Relaxed point defects in LaVO4 (I41/amd)

Each is one defect in a periodic cell, named by the atoms that it adds and removes. Nearby atoms may have rearranged, and its site needn't be the most stable one. Unless it was free, the lattice is the bulk crystal's, which may come from another functional.

Zr in place of one V atom (La8O32V7Zr, charge +1), loosely relaxed in r2SCAN:
48
Lattice="0 7.467 -6.5432 7.467 0 -6.5432 -7.467 0 -6.5432" pbc="T T T"
O -1.458 5.606 -16.674
O 1.206 5.767 -16.668
V -0.135 5.766 -15.591
O 3.663 6.89 -14.956
O -3.891 6.934 -14.927
O -0.091 4.415 -14.538
O -0.201 7.073 -14.455
La -0.086 2.031 -14.021
V -3.849 5.58 -13.853
V 3.607 5.568 -13.859
O -5.178 5.496 -12.771
O 4.923 5.521 -12.759
O 2.298 5.659 -12.762
O -2.543 5.631 -12.746
La -0.129 5.673 -12.302
O 0.204 0.521 -12.005
O 0.187 3.376 -11.971
Zr 1.201 2.053 -11.064
O 3.474 3.117 -11.105
O -3.557 3.141 -11.001
O -0.436 0.842 -10.705
La -3.856 5.544 -10.576
La 3.616 5.594 -10.574
O 1.215 5.56 -10.083
O -1.453 5.659 -10.121
O 1.561 2.128 -9.141
V -0.135 5.625 -9.018
La -3.831 1.827 -8.919
La 3.834 1.834 -8.79
O -3.916 4.212 -8.387
O 3.731 4.266 -8.409
O -0.097 6.975 -7.963
O -0.213 4.291 -7.918
La 0.172 1.93 -7.334
O -2.377 1.889 -6.839
O 5.144 1.805 -6.731
O -5.089 1.78 -6.578
O 2.507 1.859 -6.574
La -0.151 5.613 -5.769
V -3.62 1.826 -5.665
V 3.87 1.826 -5.562
O 0.058 0.607 -5.173
O 0.089 3.243 -5.21
O -3.786 0.535 -4.545
O 3.81 0.513 -4.462
V 0.049 1.935 -4.115
O -1.33 1.977 -3.094
O 1.341 1.936 -2.95

Zr in place of one V atom (La8O32V7Zr, charge +3), loosely relaxed in r2SCAN:
48
Lattice="0 7.467 -6.5432 7.467 0 -6.5432 -7.467 0 -6.5432" pbc="T T T"
O -1.338 5.958 -16.758
O 1.289 5.743 -16.727
V -0.026 5.848 -15.638
O -3.937 6.8 -14.931
O 3.403 6.69 -14.818
O -0.157 4.475 -14.669
O -0.01 7.154 -14.481
La -0.17 2.031 -13.954
V -3.87 5.429 -13.869
V 3.57 5.328 -13.789
O -5.189 5.317 -12.784
O -2.567 5.537 -12.755
O 4.934 5.512 -12.771
O 2.292 5.005 -12.595
La -0.252 5.873 -12.432
O -0.163 3.548 -12.206
O 0.348 0.954 -11.441
Zr 1.438 3.207 -11.248
O -3.593 3.019 -11.053
O 3.668 3.032 -11.034
La -3.818 5.416 -10.563
La 3.835 5.564 -10.524
O 0.022 1.667 -10.306
O 1.246 5.026 -10.171
O -1.379 5.799 -10.082
O 1.385 2.015 -9.492
O -6.212 2.068 -9.452
V -0.06 5.575 -9.037
La -3.94 1.721 -8.937
La 3.78 1.588 -8.85
O -3.718 4.069 -8.396
O 3.744 4.118 -8.427
O 0.168 6.923 -7.999
O -0.324 4.316 -7.922
La 0.068 2.001 -7.286
O -2.423 1.708 -6.868
O 5.046 1.547 -6.741
O 2.426 1.868 -6.73
O -5.138 1.968 -6.476
La -0.065 5.74 -5.77
V -3.62 1.714 -5.648
V 3.735 1.726 -5.626
O -0.085 3.347 -5.177
O 0.063 0.719 -5.147
O -3.655 0.388 -4.593
O 3.562 0.421 -4.519
V -0.033 2.038 -4.067
O -1.392 1.94 -3.016

Zr in place of one V atom (La8O32V7Zr, atomic moments summing to 0.8 μB), loosely relaxed in r2SCAN:
48
Lattice="0 7.467 -6.5432 7.467 0 -6.5432 -7.467 0 -6.5432" pbc="T T T"
O -1.335 5.647 -16.704
O 1.326 5.647 -16.703
V -0.004 5.629 -15.618
O -3.781 6.924 -15.001
O 3.776 6.924 -14.997
O -0.002 4.286 -14.569
O -0.006 6.955 -14.518
La -0.001 1.855 -13.998
V -3.737 5.599 -13.91
V 3.732 5.599 -13.908
O -5.061 5.556 -12.82
O -2.413 5.641 -12.82
O 2.406 5.641 -12.819
O 5.056 5.556 -12.818
La -0.003 5.606 -12.359
O -0.003 0.42 -11.978
O 0.006 3.291 -11.971
O -3.682 3.197 -11.119
O 3.68 3.196 -11.121
Zr 0.001 1.851 -10.648
La -3.738 5.598 -10.633
La 3.73 5.599 -10.638
O -1.333 5.526 -10.167
O 1.327 5.527 -10.164
O -1.432 1.858 -9.319
O 1.431 1.859 -9.316
V -0.005 5.547 -9.079
La -3.748 1.866 -8.928
La 3.747 1.864 -8.925
O -3.775 4.273 -8.452
O 3.773 4.275 -8.457
O -0.004 4.224 -7.973
O -0.008 6.891 -8.033
La 0.001 1.854 -7.285
O -5.095 1.868 -6.765
O 5.094 1.869 -6.766
O -2.431 1.856 -6.714
O 2.43 1.866 -6.71
La -0.004 5.572 -5.81
V -3.771 1.862 -5.661
V 3.771 1.866 -5.66
O 0.003 0.518 -5.176
O -0.002 3.187 -5.174
O -3.793 0.532 -4.576
O 3.791 0.532 -4.577
V 0.001 1.851 -4.097
O -1.335 1.856 -3.02
O 1.335 1.85 -3.019

Zr in place of one V atom (La8O32V7Zr, charge +2, atomic moments summing to 0.8 μB), loosely relaxed in r2SCAN:
48
Lattice="0 7.467 -6.5432 7.467 0 -6.5432 -7.467 0 -6.5432" pbc="T T T"
O -1.397 5.775 -16.776
O 1.248 5.805 -16.759
V -0.079 5.788 -15.67
O 3.621 6.802 -14.953
O -3.95 6.878 -14.962
O -0.085 4.412 -14.684
O -0.141 7.086 -14.519
La -0.081 2.028 -14.006
V -3.845 5.528 -13.882
V 3.611 5.485 -13.854
O -5.173 5.396 -12.799
O 4.951 5.499 -12.774
O -2.546 5.637 -12.77
O 2.307 5.509 -12.731
La -0.176 5.751 -12.426
O -0.08 3.469 -12.21
O 0.096 0.899 -11.359
Zr 1.26 2.809 -10.959
O -3.497 3.095 -11.021
O 3.47 3.094 -11.033
La -3.829 5.489 -10.59
La 3.708 5.584 -10.581
O -0.69 1.586 -10.49
O 1.211 4.901 -10.176
O -1.384 5.706 -10.118
O 1.554 2.039 -9.179
V -0.081 5.475 -9.055
La -3.825 1.789 -8.939
La 3.831 1.719 -8.8
O -3.887 4.145 -8.398
O 3.797 4.218 -8.426
O 0.158 6.833 -8.031
O -0.376 4.228 -7.931
La 0.172 1.91 -7.33
O -2.473 1.841 -6.835
O 5.152 1.625 -6.732
O 2.514 1.87 -6.6
O -5.236 1.779 -6.364
La -0.099 5.642 -5.805
V -3.67 1.761 -5.62
V 3.869 1.78 -5.581
O 0.108 0.634 -5.155
O 0.047 3.286 -5.214
O -3.569 0.46 -4.553
O 3.738 0.475 -4.473
V 0.058 1.977 -4.104
O -1.306 1.967 -3.067
O 1.35 1.987 -2.94

Zr in place of one V atom (La16O64V15Zr, charge -1), relaxed in r2SCAN:
96
Lattice="7.467 -7.467 6.5432 7.467 7.467 6.5432 -7.467 -7.467 6.5432" pbc="T T T"
O -1.33 -1.853 2.991
O 1.331 -1.853 2.991
V 0.001 -1.873 4.078
La 3.709 1.867 4.129
O 3.735 -3.198 4.633
O 3.739 -0.548 4.633
O 0 -3.204 5.17
O 0.001 -0.556 5.179
La 0 -5.599 5.725
V 3.73 -1.87 5.725
O -5.042 -5.601 6.269
O -2.394 -5.601 6.278
O 2.394 -5.601 6.279
O 5.042 -5.601 6.271
O 5.083 1.866 6.285
O 2.426 1.866 6.369
O 2.403 -1.866 6.818
O 5.053 -1.862 6.818
La 0.001 -1.874 7.343
La 7.468 -1.89 7.319
La 7.468 5.627 7.319
V -3.726 -5.601 7.371
V 3.725 -5.601 7.372
V 3.775 1.866 7.405
O 7.468 -7.028 7.668
O 7.468 -4.168 7.668
O 0 -6.925 7.892
O 0.001 -4.271 7.892
O 7.467 0.542 7.913
O 7.468 3.194 7.914
O -3.746 -6.932 8.458
O 3.744 -6.932 8.459
O -3.746 -4.271 8.458
O 3.745 -4.271 8.459
O 3.775 0.532 8.495
O 3.775 3.199 8.495
La -3.735 -9.333 8.997
La 3.736 -9.333 8.996
V 0 -5.598 8.993
Zr 7.467 -5.599 8.996
La 3.736 -1.87 8.997
V 7.468 1.868 9
O -1.333 -9.29 9.496
O 1.334 -9.289 9.496
O -1.332 -1.908 9.496
O 1.334 -1.906 9.497
O 6.137 -1.877 9.533
O 8.798 -1.876 9.533
O -1.326 -5.599 10.079
O 1.326 -5.598 10.08
O 6.14 1.867 10.1
O 8.795 1.868 10.101
O 6.037 -5.6 10.325
O 8.897 -5.599 10.325
V 0 -9.29 10.587
V 0.001 -1.907 10.587
V 7.467 -1.857 10.621
La 3.743 1.866 10.648
La 11.192 1.867 10.649
La 3.758 -5.602 10.674
O 3.733 -10.666 11.175
O 3.73 -8.016 11.176
O 3.729 -3.187 11.176
O 11.206 -3.186 11.176
O 3.733 -0.537 11.175
O 11.202 -0.536 11.175
O 0 -10.639 11.622
O 0 -0.558 11.622
O 0 -7.982 11.706
O 0 -3.215 11.707
O 7.467 -3.174 11.721
O 7.467 -0.525 11.713
La 0 -13.065 12.228
V 3.738 -9.339 12.268
La -0.001 -5.598 12.268
La 7.467 -5.599 12.306
V 3.738 -1.864 12.268
V 11.197 -1.863 12.268
O 2.383 -5.601 12.828
O 5.04 -5.602 12.914
O 2.415 -9.33 13.36
O 5.065 -9.333 13.361
O 2.415 -1.873 13.361
O 5.065 -1.868 13.361
O 9.87 -1.868 13.361
O 12.52 -1.872 13.361
V 3.691 -5.601 13.949
La 7.467 -1.855 13.885
O 7.467 -6.936 14.461
O 7.468 -4.261 14.46
O 3.69 -6.934 15.039
O 3.691 -4.267 15.039
La 3.732 -9.336 15.54
V 7.468 -5.598 15.539
O 6.13 -5.599 16.618
O 8.805 -5.598 16.618
